Relaxed crystal structures

Fe2Al3Si (Fd-3m), relaxed in r2SCAN:
{"group": "Fd-3m", "origin": 2, "cell": {"a": 10.718}, "sites": [["Fe", "32e", 0.2148, 0.2148, 0.2148], ["Al", "48f", 0.4232, 0.125, 0.125], ["Si", "16c", 0, 0, 0]]}

MnFeAl2 (Pmmm), relaxed in r2SCAN:
{"group": "Pmmm", "cell": {"a": 2.783, "b": 3.406, "c": 5.586}, "sites": [["Mn", "1a", 0, 0, 0], ["Fe", "1c", 0, 0, 0.5], ["Al", "2t", 0.5, 0.5, 0.2607]]}

MnFeAl2 (P4/mmm), no spin, relaxed in r2SCAN:
{"group": "P4/mmm", "cell": {"a": 2.835, "c": 5.851}, "sites": [["Mn", "1a", 0, 0, 0], ["Fe", "1b", 0, 0, 0.5], ["Al", "2h", 0.5, 0.5, 0.2615]]}

ThFe2Al3 (Cmmm), relaxed in r2SCAN:
{"group": "Cmmm", "cell": {"a": 5.375, "b": 9.177, "c": 4.162}, "sites": [["Th", "2a", 0, 0, 0], ["Fe", "4i", 0, 0.3459, 0], ["Al", "2c", 0.5, 0, 0.5], ["Al", "4f", 0.25, 0.25, 0.5]]}

Tc2FeAl (P4/mmm), relaxed in r2SCAN:
{"group": "P4/mmm", "cell": {"a": 2.954, "c": 6.16}, "sites": [["Fe", "1a", 0, 0, 0], ["Al", "1b", 0, 0, 0.5], ["Tc", "2h", 0.5, 0.5, 0.2396]]}

Hf2FeAl3 (P63/mmc), relaxed in r2SCAN:
{"group": "P6_3/mmc", "cell": {"a": 5.197, "c": 8.396}, "sites": [["Hf", "4f", "1/3", "2/3", 0.059], ["Fe", "2a", 0, 0, 0], ["Al", "6h", 0.8332, 0.6664, 0.25]]}

Hf2FeAl3 (Pmna), relaxed in r2SCAN:
{"group": "Pmna", "cell": {"a": 5.201, "b": 5.165, "c": 7.306}, "sites": [["Hf", "4h", 0, 0.2449, 0.6275], ["Fe", "2a", 0, 0, 0], ["Al", "2d", 0, 0.5, 0], ["Al", "4g", 0.25, 0.2311, 0.25]]}

Hf2FeAl3 (P4332), relaxed in r2SCAN:
{"group": "P4_332", "cell": {"a": 7.314}, "sites": [["Hf", "8c", 0.0036, 0.0036, 0.0036], ["Fe", "4b", 0.625, 0.625, 0.625], ["Al", "12d", 0.125, 0.3655, 0.8845]]}
